Relaxed structures from a DFT study of an O vacancy near the interface of amorphous HfO2 on amorphous InGa3Zn2O8

They can include metastable forms and reference structures, such as a clean host or a free molecule. Learned potentials proposed many of the starting structures, and made any amorphous part.

A periodic cell (Ga30Hf40In10O159Zn20, charge -1, net moment 1 μB), relaxed in r2SCAN:
259
Lattice="11 0 0 0 11 0 0 0 25.96" pbc="T T T"
Ga 0.876 4.847 0.228
O 0.612 1.345 0.402
Ga 1.834 9.358 0.566
O 4.236 10.998 0.638
O 4.529 5.66 0.681
O 0.671 7.949 0.709
Zn 4.729 1.898 0.997
O 10.26 5.801 0.968
O 3.469 8.438 0.989
In 9.711 2.466 1.122
O 7.728 9.966 1.281
Zn 7.205 8.018 1.608
Zn 7.262 0.883 1.691
O 1.821 5.534 1.736
O 7.173 5.929 1.669
In 9.797 9.913 1.849
O 1.008 10.362 1.914
O 6.173 2.666 2.135
Zn 5.628 4.608 2.065
Ga 4.515 9.766 2.069
Ga 1.375 1.325 2.164
O 3.128 2.06 2.191
Ga 0.457 6.795 2.24
O 9.194 7.814 2.24
O 0.525 3.074 2.379
Ga 8.865 5.611 2.443
O 9.253 0.915 2.543
O 8.842 3.755 2.586
Zn 2.636 3.882 2.727
In 3.399 6.886 2.726
O 5.338 8.023 2.806
O 5.772 0.042 2.885
O 1.567 7.9 3.209
O 4.209 5.003 3.431
O 3.315 10.153 3.421
O 10.461 5.855 3.612
Zn 4.045 0.971 3.709
Zn 7.49 2.86 3.652
Ga 1.459 9.724 3.776
Ga 0.103 4.08 3.904
O 10.396 9.703 3.995
O 1.13 0.794 4.064
O 7.896 6.243 4.22
Ga 6.369 7.476 4.236
Ga 6.769 10.572 4.342
In 9.43 7.869 4.438
O 1.84 4.269 4.549
O 7.489 8.916 4.465
In 10.002 0.837 4.621
O 6.508 3.667 5.038
O 3.225 6.882 5.022
O 7.89 0.898 5.06
O 10.168 3.009 5.071
O 3.681 1.976 5.234
Ga 3.363 5.069 5.244
Ga 7.124 5.224 5.648
O 5.831 6.573 5.715
O 1.693 9.428 5.656
O 5.642 10.828 5.779
In 1.953 1.167 6.05
Zn 5.06 2.885 6.139
Ga 2.869 8.139 6.265
O 9.802 7.926 6.471
O 10.851 0.379 6.612
Ga 10.561 3.46 6.824
O 4.109 4.513 6.845
Zn 0.078 9.359 6.777
Ga 7.041 0.606 6.856
Ga 4.605 9.925 7.062
O 1.217 2.747 7.241
O 10.615 5.246 7.186
O 7.989 5.173 7.258
Zn 5.439 7.513 7.311
O 3.127 0.041 7.488
O 6.32 2.194 7.474
Ga 9.165 6.61 7.599
O 9.328 2.483 7.787
O 2.006 7.526 7.799
O 8.404 10.7 7.785
Ga 9.893 0.744 8.226
O 7.329 7.641 8.173
Zn 0.954 5.931 8.275
O 5.938 10.481 8.295
In 7.691 3.514 8.617
O 0.441 9.826 8.723
Ga 4.21 4.656 8.759
O 4.535 6.662 8.835
Ga 7.487 9.384 8.845
Zn 1.751 2.653 9.013
Ga 2.24 10.353 8.951
Zn 5.375 1.491 9.088
O 3.771 2.855 9.163
O 10.195 6.886 9.222
O 6.022 4.592 9.525
Ga 2.864 7.394 9.494
O 2.38 5.466 9.608
O 3.505 9.182 9.651
O 1.939 0.794 10.015
Ga 10.736 8.683 10.031
O 9.857 0.976 10.106
O 7.109 2.008 10.053
In 6.332 6.641 10.06
O 8.95 9.285 10.153
O 6.402 8.883 10.434
O 8.832 4.14 10.47
O 1.35 7.836 10.642
O 4.821 0.648 10.717
O 1.089 3.156 10.742
Ga 9.525 5.856 10.677
Ga 4.842 9.847 10.818
Ga 8.228 0.906 11.017
Zn 0.456 0.447 11.152
In 3.337 1.991 11.2
O 8.101 6.845 11.154
Ga 1.823 4.799 11.4
Zn 7.166 3.468 11.491
O 3.528 4.025 11.689
O 10.96 5.342 11.695
Ga 7.926 8.777 11.681
O 5.102 6.697 11.797
O 0.094 9.613 11.886
In 10.218 3.126 11.976
O 7.637 10.652 12.228
O 8.279 2.086 12.503
Ga 4.73 5.089 12.483
Ga 1.134 8.053 12.521
O 4.546 9.354 12.516
O 10.975 1.312 12.848
O 2.11 6.342 12.841
O 2.842 0.957 12.947
O 6.214 4.123 12.951
Zn 5.71 7.972 13.223
O 1.31 3.75 13.32
O 10.591 7.417 13.432
O 7.601 8.211 13.381
Zn 10.361 10.41 13.477
Zn 3.438 10.235 13.695
O 9.72 4.169 13.806
Hf 0.242 5.517 13.861
Hf 7.401 0.801 14.082
Hf 1.567 1.979 14.081
O 2.104 8.633 14.093
O 4.298 5.264 14.341
Zn 8.931 7.463 14.551
O 5.723 2.025 14.694
Hf 3.164 6.923 14.718
O 8.907 10.671 14.738
Hf 5.72 4.02 15.016
O 4.917 7.924 14.995
O 0.505 10.761 15.072
O 8.468 2.13 15.336
O 6.103 10.615 15.287
O 1.653 5.662 15.369
O 3.041 2.47 15.498
O 7.314 5.059 15.571
O 10.06 5.947 15.61
O 3.283 10.596 15.581
O 0.42 2.172 15.756
Hf 9.116 4.085 15.793
Hf 9.939 0.843 16.102
Hf 4.599 1.006 16.117
O 7.939 7.889 16.162
Hf 1.55 9.454 16.177
Hf 6.153 8.866 16.438
O 2.687 7.665 16.617
O 10.978 8.101 16.715
O 5.4 3.932 17.012
O 10.946 4.108 17.046
Hf 1.825 2.987 17.148
Hf 0.671 6.198 17.077
O 10.111 10.382 17.507
O 5.941 1.204 17.618
O 5.466 7.18 17.564
O 8.427 4.267 17.708
Hf 6.837 5.624 17.792
Hf 9.123 8.493 17.75
O 9.515 1.831 17.883
O 3.486 1.873 17.894
O 7.481 9.697 17.912
O 2.139 10.081 17.923
O 2.172 4.823 18.013
O 4.936 9.703 17.951
Hf 3.674 8.076 18.447
O 1.035 1.776 18.562
O 8.23 6.839 18.675
Hf 5.272 2.844 18.8
Hf 10.043 3.645 18.892
O 10.741 5.759 18.899
O 1.646 7.511 18.996
Hf 6.396 10.937 19.229
Hf 10.074 0.423 19.256
Hf 2.663 0.501 19.328
O 6.059 4.772 19.407
O 10.128 8.434 19.548
O 3.822 6.446 19.68
O 6.91 2.098 19.797
Hf 1.774 5.621 19.923
O 4.617 0.933 19.997
O 3.249 9.411 20.111
O 8.358 10.812 20.113
O 0.774 10.786 20.184
O 0.714 3.903 20.321
O 8.84 4.523 20.253
O 4.175 3.442 20.427
Hf 9.457 6.494 20.441
O 9.844 2.086 20.472
Hf 0.964 8.768 20.521
O 6.138 9.753 20.948
O 2.345 1.618 21.138
Hf 4.735 5.317 21.185
Hf 7.618 3.249 21.289
O 0.403 6.783 21.266
O 8.047 7.685 21.297
Hf 0.54 2.309 21.547
O 2.647 5.58 21.752
Hf 8.115 9.626 21.795
Hf 4.36 9.037 21.881
O 10.27 9.486 21.917
Hf 4.196 2.014 22.002
O 6.64 4.897 21.97
O 5.298 7.182 21.999
O 2.272 8.428 22.165
O 6.22 2.134 22.495
O 9.136 5.715 22.459
O 4.21 10.96 22.519
O 4.243 3.973 22.896
Hf 7.239 6.676 22.939
O 8.689 2.832 22.957
O 0.455 3.493 23.14
Hf 1.616 6.744 23.085
O 0.42 0.943 23.239
O 7.239 8.703 23.479
O 8.679 10.773 23.477
Hf 10.673 10.146 23.738
Hf 9.635 4.41 23.907
O 0.272 8.176 23.916
O 3.142 1.716 24.019
O 4.262 8.905 24.034
Hf 7.09 2.197 24.4
O 5.791 5.982 24.433
O 3.098 6.359 24.408
O 0.311 5.785 24.538
Hf 3.9 10.854 24.55
O 6.063 0.304 24.669
Hf 1.243 2.187 24.682
O 8.494 6.524 24.732
Hf 4.13 4.468 24.801
O 1.899 10.268 24.939
O 8.016 3.911 25.096
Hf 7.509 9.982 25.115
O 5.408 2.977 25.378
Hf 4.608 7.426 25.405
Hf 10.194 7.375 25.406
O 10.66 3.502 25.541
O 2.319 3.82 25.491
O 9.633 9.424 25.501
Zn 7.15 5.464 25.783
O 8.2 1.272 25.882
O 6.273 8.421 25.897

A periodic cell (Ga30Hf40In10O159Zn20, charge -1, net moment 1 μB), relaxed in r2SCAN:
259
Lattice="11 0 0 0 11 0 0 0 25.96" pbc="T T T"
Ga 0.843 4.839 0.199
O 0.633 1.357 0.438
Ga 1.777 9.386 0.534
O 4.207 0.023 0.627
O 4.476 5.733 0.693
O 0.585 8.005 0.783
O 3.424 8.48 0.867
Zn 4.713 1.909 0.994
O 10.246 5.824 0.952
In 9.74 2.44 1.143
O 7.708 9.966 1.292
Zn 7.269 0.873 1.71
O 1.794 5.496 1.688
O 7.155 5.899 1.66
Zn 7.115 7.999 1.71
In 9.774 9.859 1.872
O 0.999 10.349 1.942
Zn 5.663 4.62 2.041
Ga 4.469 9.782 2.04
O 6.154 2.67 2.112
Ga 1.385 1.307 2.208
O 3.135 2.056 2.218
Ga 0.466 6.776 2.276
O 9.07 7.799 2.296
O 0.565 3.062 2.443
In 3.407 6.799 2.389
O 8.841 3.746 2.532
Ga 8.852 5.621 2.5
O 9.258 0.891 2.55
O 5.244 8.029 2.713
Zn 2.642 3.86 2.777
O 5.752 0.045 2.886
O 1.685 7.822 3.195
O 4.248 5.041 3.399
O 3.313 10.158 3.429
Zn 7.46 2.945 3.58
O 10.508 5.832 3.585
Zn 4.058 0.97 3.741
Ga 1.475 9.648 3.763
Ga 0.153 4.115 3.941
O 10.326 9.634 4.013
O 1.122 0.743 4.088
O 8.017 6.101 4.223
Ga 6.692 10.539 4.374
Ga 5.639 7.572 4.459
In 9.123 7.91 4.484
In 10.001 0.808 4.62
O 1.895 4.473 4.553
O 7.098 8.776 4.57
O 3.664 7.097 4.95
O 7.921 0.733 5.117
O 10.221 3 5.07
O 6.55 3.613 5.066
O 3.64 2.039 5.213
Ga 3.478 5.193 5.196
Ga 7.253 5.179 5.606
O 1.672 9.349 5.633
O 5.951 6.465 5.846
O 5.566 10.929 5.79
In 1.946 1.174 6.05
Zn 5.049 2.896 6.142
Ga 2.948 8.196 6.267
O 9.727 7.94 6.473
O 10.864 0.358 6.618
Zn 0.05 9.331 6.735
Ga 10.559 3.459 6.829
O 4.087 4.551 6.829
Ga 7.047 0.589 6.875
Ga 4.618 9.938 7.07
O 1.215 2.746 7.245
O 10.652 5.25 7.161
O 8.044 5.135 7.271
Zn 5.561 7.459 7.405
O 3.113 0.034 7.473
O 6.318 2.186 7.481
Ga 9.197 6.586 7.604
O 2.095 7.455 7.739
O 9.334 2.469 7.784
O 8.414 10.695 7.83
Ga 9.91 0.736 8.226
Zn 1.012 5.886 8.242
O 7.389 7.608 8.244
O 5.965 10.443 8.285
In 7.699 3.503 8.616
O 0.465 9.769 8.698
Ga 4.226 4.66 8.751
O 4.572 6.661 8.88
Ga 7.526 9.367 8.875
Ga 2.24 10.342 8.941
Zn 1.765 2.647 9.008
Zn 5.386 1.505 9.094
O 3.783 2.858 9.151
O 10.231 6.865 9.223
O 6.037 4.58 9.533
Ga 2.887 7.387 9.481
O 2.405 5.455 9.602
O 3.523 9.178 9.624
O 1.942 0.783 10.003
Ga 10.762 8.655 10.025
O 9.878 0.967 10.107
O 7.124 1.998 10.058
In 6.366 6.613 10.117
O 8.985 9.268 10.181
O 8.851 4.131 10.473
O 6.426 8.874 10.452
O 1.384 7.824 10.636
O 4.82 0.638 10.699
O 1.115 3.143 10.743
Ga 9.552 5.844 10.675
Ga 4.856 9.835 10.806
Ga 8.249 0.898 11.019
Zn 0.471 0.429 11.153
In 3.337 1.982 11.193
O 8.139 6.832 11.193
Ga 1.842 4.79 11.395
Zn 7.182 3.459 11.492
O 3.543 4.014 11.689
O 10.987 5.33 11.694
Ga 7.953 8.77 11.702
O 5.119 6.688 11.826
O 0.126 9.599 11.892
In 10.234 3.116 11.975
O 7.656 10.645 12.232
O 8.29 2.079 12.505
Ga 4.736 5.075 12.496
Ga 1.155 8.04 12.52
O 4.551 9.346 12.505
O 10.979 1.299 12.842
O 2.131 6.33 12.845
O 2.847 0.945 12.939
O 6.229 4.117 12.951
Zn 5.721 7.979 13.231
O 1.32 3.733 13.321
O 10.607 7.403 13.428
O 7.612 8.213 13.402
Zn 10.375 10.398 13.475
Zn 3.446 10.225 13.688
O 9.73 4.164 13.804
Hf 0.258 5.504 13.86
Hf 7.411 0.794 14.081
Hf 1.568 1.959 14.079
O 2.115 8.623 14.097
O 4.311 5.249 14.353
Zn 8.942 7.438 14.556
O 5.727 2.016 14.691
Hf 3.175 6.91 14.722
O 8.922 10.667 14.736
Hf 5.744 4.011 15.013
O 4.922 7.919 14.998
O 0.527 10.775 15.067
O 8.468 2.125 15.336
O 6.113 10.608 15.282
O 1.663 5.648 15.372
O 3.038 2.449 15.495
O 7.333 5.055 15.566
O 10.072 5.941 15.607
O 3.295 10.582 15.575
O 0.408 2.189 15.745
Hf 9.133 4.074 15.793
Hf 9.946 0.843 16.1
Hf 4.603 0.998 16.112
O 7.942 7.872 16.169
Hf 1.556 9.45 16.168
Hf 6.161 8.862 16.436
O 2.688 7.657 16.617
O 10.981 8.1 16.707
O 5.41 3.934 17.006
Hf 1.827 2.988 17.14
O 10.953 4.11 17.052
Hf 0.679 6.198 17.075
O 10.121 10.38 17.501
O 5.947 1.206 17.611
O 5.47 7.181 17.562
O 8.434 4.268 17.706
Hf 9.129 8.492 17.745
Hf 6.845 5.626 17.784
O 9.515 1.829 17.879
O 3.493 1.876 17.889
O 4.944 9.706 17.945
O 7.492 9.702 17.904
O 2.146 10.077 17.913
O 2.178 4.821 18.014
Hf 3.676 8.08 18.439
O 1.04 1.772 18.547
O 8.231 6.841 18.678
Hf 5.275 2.847 18.791
Hf 10.046 3.643 18.893
O 10.743 5.761 18.898
O 1.645 7.512 18.994
Hf 6.4 10.939 19.218
Hf 10.069 0.418 19.251
Hf 2.664 0.503 19.317
O 6.062 4.776 19.399
O 10.125 8.437 19.545
O 3.826 6.455 19.673
O 6.911 2.1 19.792
Hf 1.772 5.619 19.918
O 4.619 0.936 19.988
O 3.249 9.419 20.1
O 8.356 10.812 20.116
O 0.77 10.787 20.18
O 0.715 3.9 20.32
O 8.842 4.522 20.253
O 4.176 3.447 20.417
Hf 9.453 6.495 20.438
O 9.851 2.083 20.46
Hf 0.959 8.77 20.515
O 6.134 9.75 20.932
O 2.345 1.614 21.128
Hf 4.733 5.325 21.172
Hf 7.611 3.252 21.286
O 0.395 6.783 21.264
O 8.049 7.686 21.305
Hf 0.541 2.3 21.544
O 2.646 5.584 21.74
Hf 8.103 9.63 21.802
Hf 4.36 9.049 21.859
O 10.264 9.472 21.926
Hf 4.197 2.017 21.986
O 6.634 4.904 21.964
O 5.285 7.184 22.006
O 2.266 8.431 22.149
O 6.215 2.141 22.496
O 9.129 5.71 22.462
O 4.214 10.972 22.504
O 8.698 2.808 22.934
O 4.235 3.976 22.885
Hf 7.235 6.679 22.936
O 0.466 3.483 23.137
Hf 1.607 6.751 23.073
O 0.4 0.946 23.237
O 7.193 8.713 23.471
O 8.664 10.767 23.481
Hf 10.663 10.144 23.741
Hf 9.645 4.382 23.875
O 3.14 1.723 24.002
O 0.306 8.19 23.952
O 4.24 8.932 24
Hf 7.085 2.202 24.404
O 5.782 5.969 24.442
O 3.092 6.361 24.383
O 0.293 5.784 24.518
Hf 3.897 10.874 24.538
O 6.051 0.308 24.678
Hf 1.245 2.166 24.689
O 8.467 6.588 24.72
Hf 4.116 4.478 24.776
O 1.864 10.32 24.923
O 8.001 3.939 25.032
Hf 7.497 9.972 25.132
Hf 4.623 7.461 25.327
O 5.398 2.999 25.377
Hf 10.182 7.366 25.408
O 10.646 3.484 25.535
O 2.306 3.822 25.461
O 9.612 9.42 25.497
Zn 7.187 5.489 25.779
O 8.194 1.292 25.889
O 6.267 8.42 25.915

A periodic cell (Ga30Hf40In10O159Zn20), relaxed in r2SCAN:
259
Lattice="11 0 0 0 11 0 0 0 25.96" pbc="T T T"
Ga 0.88 4.838 0.19
O 0.625 1.34 0.413
Ga 1.827 9.367 0.56
O 4.254 10.995 0.64
O 4.492 5.701 0.723
O 0.607 8.004 0.749
O 10.266 5.808 0.946
Zn 4.734 1.893 0.981
O 3.455 8.443 0.983
In 9.746 2.45 1.123
O 7.751 9.961 1.259
Zn 7.191 8.01 1.585
Zn 7.276 0.864 1.674
O 1.814 5.512 1.71
O 7.163 5.901 1.654
In 9.812 9.883 1.822
O 1.021 10.364 1.926
Zn 5.617 4.6 2.019
O 6.177 2.661 2.123
Ga 4.52 9.755 2.06
Ga 1.39 1.307 2.174
O 3.14 2.043 2.194
Ga 0.482 6.778 2.23
O 9.132 7.783 2.254
O 0.537 3.054 2.391
Ga 8.874 5.638 2.41
O 9.265 0.896 2.545
O 8.877 3.772 2.566
Zn 2.625 3.86 2.724
In 3.428 6.837 2.663
O 5.348 8.004 2.798
O 5.796 0.027 2.878
O 1.612 7.87 3.189
O 4.215 4.961 3.423
O 3.331 10.146 3.42
Zn 7.483 2.945 3.589
O 10.467 5.86 3.6
Zn 4.066 0.956 3.708
Ga 1.477 9.689 3.763
Ga 0.094 4.077 3.897
O 10.401 9.664 3.967
O 1.13 0.772 4.075
O 7.89 6.215 4.217
Ga 6.358 7.445 4.234
Ga 6.773 10.545 4.342
In 9.41 7.852 4.429
O 1.832 4.267 4.543
O 7.471 8.882 4.489
In 10.006 0.811 4.609
O 3.258 6.86 4.996
O 7.922 0.814 5.091
O 10.168 2.991 5.059
O 6.54 3.624 5.051
O 3.679 1.971 5.222
Ga 3.369 5.049 5.227
Ga 7.127 5.198 5.649
O 1.69 9.387 5.639
O 5.831 6.537 5.713
O 5.627 10.827 5.76
In 1.957 1.147 6.039
Zn 5.069 2.851 6.137
Ga 2.87 8.101 6.239
O 9.806 7.89 6.454
O 10.853 0.345 6.6
Ga 10.56 3.434 6.813
O 4.117 4.485 6.826
Zn 0.085 9.322 6.766
Ga 7.046 0.563 6.855
Ga 4.607 9.899 7.036
O 1.212 2.715 7.23
O 8.003 5.142 7.248
O 10.619 5.216 7.181
Zn 5.448 7.489 7.305
O 3.12 0.006 7.461
O 6.331 2.159 7.467
Ga 9.167 6.586 7.595
O 9.329 2.451 7.77
O 2.014 7.491 7.777
O 8.412 10.662 7.787
Ga 9.895 0.713 8.209
O 7.347 7.605 8.158
Zn 0.955 5.904 8.273
O 5.949 10.44 8.266
In 7.699 3.482 8.61
Ga 4.215 4.631 8.741
O 0.448 9.787 8.705
O 4.542 6.636 8.822
Ga 7.496 9.347 8.838
Ga 2.245 10.322 8.934
Zn 1.761 2.631 8.998
Zn 5.383 1.474 9.08
O 3.777 2.832 9.143
O 10.198 6.857 9.21
O 6.031 4.568 9.486
Ga 2.868 7.364 9.477
O 2.387 5.437 9.592
O 3.508 9.151 9.631
O 1.94 0.768 9.986
O 7.116 1.982 10.047
Ga 10.744 8.658 10.027
O 9.867 0.938 10.081
In 6.332 6.609 10.055
O 8.957 9.248 10.144
O 8.837 4.115 10.448
O 6.407 8.854 10.415
O 1.353 7.8 10.625
O 4.811 0.617 10.686
O 1.102 3.128 10.725
Ga 9.529 5.829 10.671
Ga 4.844 9.816 10.802
Ga 8.245 0.882 11.005
Zn 0.467 0.42 11.135
O 8.101 6.815 11.14
In 3.333 1.962 11.188
Ga 1.833 4.768 11.397
Zn 7.189 3.441 11.493
O 3.541 3.994 11.671
O 10.963 5.307 11.682
Ga 7.93 8.752 11.673
O 5.103 6.665 11.783
O 0.104 9.581 11.868
In 10.235 3.106 11.979
O 7.645 10.627 12.208
O 8.3 2.062 12.486
Ga 4.735 5.058 12.48
Ga 1.141 8.016 12.509
O 4.556 9.325 12.499
O 10.976 1.279 12.819
O 2.117 6.303 12.825
O 2.838 0.919 12.924
O 6.229 4.105 12.938
Zn 5.716 7.94 13.211
O 1.308 3.708 13.3
O 10.594 7.38 13.412
O 7.608 8.181 13.37
Zn 10.377 10.385 13.462
Zn 3.445 10.202 13.68
O 9.722 4.147 13.802
Hf 0.252 5.485 13.857
Hf 7.407 0.775 14.074
Hf 1.564 1.933 14.074
O 2.107 8.6 14.076
O 4.313 5.235 14.335
Zn 8.935 7.419 14.543
O 5.726 2.005 14.685
Hf 3.173 6.895 14.712
O 8.924 10.648 14.719
Hf 5.748 4 15.01
O 4.926 7.896 14.981
O 0.54 10.775 15.047
O 8.462 2.104 15.325
O 6.115 10.593 15.266
O 1.665 5.629 15.362
O 3.029 2.422 15.485
O 7.344 5.032 15.568
O 10.077 5.916 15.605
O 3.296 10.559 15.565
O 0.393 2.19 15.73
Hf 9.143 4.048 15.801
Hf 9.947 0.828 16.085
Hf 4.605 0.977 16.105
O 7.947 7.849 16.157
Hf 1.554 9.437 16.164
Hf 6.166 8.844 16.421
O 2.693 7.646 16.605
O 10.987 8.079 16.697
O 5.412 3.934 17.004
Hf 1.83 2.972 17.134
O 10.962 4.097 17.06
Hf 0.686 6.179 17.072
O 10.14 10.362 17.481
O 5.957 1.201 17.597
O 5.48 7.173 17.558
O 8.444 4.257 17.717
Hf 9.136 8.475 17.735
Hf 6.854 5.614 17.783
O 9.527 1.819 17.863
O 3.502 1.861 17.88
O 4.947 9.702 17.921
O 7.5 9.688 17.881
O 2.153 10.052 17.911
O 2.189 4.805 18.007
Hf 3.686 8.069 18.433
O 1.052 1.749 18.539
O 8.243 6.829 18.68
Hf 5.283 2.834 18.783
Hf 10.056 3.634 18.898
O 10.756 5.748 18.904
O 1.658 7.498 18.99
Hf 10.088 0.406 19.231
Hf 6.411 10.927 19.198
Hf 2.686 0.481 19.307
O 6.088 4.757 19.406
O 10.138 8.424 19.536
O 3.838 6.436 19.665
O 6.922 2.093 19.785
Hf 1.787 5.605 19.913
O 4.638 0.923 19.979
O 3.271 9.405 20.097
O 8.368 10.801 20.089
O 0.787 10.779 20.175
O 0.741 3.879 20.316
O 8.875 4.518 20.287
O 9.874 2.064 20.444
O 4.195 3.432 20.421
Hf 9.466 6.494 20.445
Hf 0.972 8.761 20.505
O 6.143 9.736 20.905
O 2.375 1.585 21.121
Hf 4.746 5.314 21.169
Hf 7.603 3.254 21.274
O 0.407 6.773 21.265
O 8.058 7.679 21.311
Hf 0.57 2.266 21.518
O 2.662 5.579 21.742
Hf 8.109 9.627 21.773
Hf 4.379 9.035 21.866
O 10.271 9.471 21.905
Hf 4.215 2.002 21.987
O 6.644 4.905 21.977
O 5.294 7.174 21.999
O 2.283 8.426 22.144
O 6.23 2.139 22.501
O 9.133 5.735 22.522
O 4.255 10.955 22.519
O 8.712 2.788 22.913
O 4.245 3.962 22.891
Hf 7.227 6.692 22.951
O 0.5 3.454 23.119
Hf 1.627 6.75 23.065
O 0.437 0.926 23.229
O 7.15 8.743 23.433
O 8.679 10.757 23.466
Hf 10.674 10.139 23.72
Hf 9.694 4.334 23.833
O 0.307 8.185 23.921
O 3.168 1.705 24.014
O 4.239 8.899 24.026
Hf 7.103 2.217 24.398
O 3.085 6.346 24.412
O 0.303 5.777 24.514
O 5.769 5.976 24.453
Hf 3.926 10.848 24.547
O 6.091 0.323 24.694
Hf 1.271 2.151 24.68
Hf 4.132 4.471 24.778
O 8.409 6.732 24.781
O 1.916 10.296 24.95
O 8.033 3.972 25
Hf 7.511 9.956 25.087
O 5.426 3.003 25.392
Hf 4.589 7.432 25.395
Hf 10.198 7.369 25.379
O 10.672 3.486 25.523
O 2.328 3.804 25.479
O 9.646 9.442 25.491
Zn 7.188 5.494 25.757
O 8.22 1.341 25.903
O 6.232 8.451 25.906
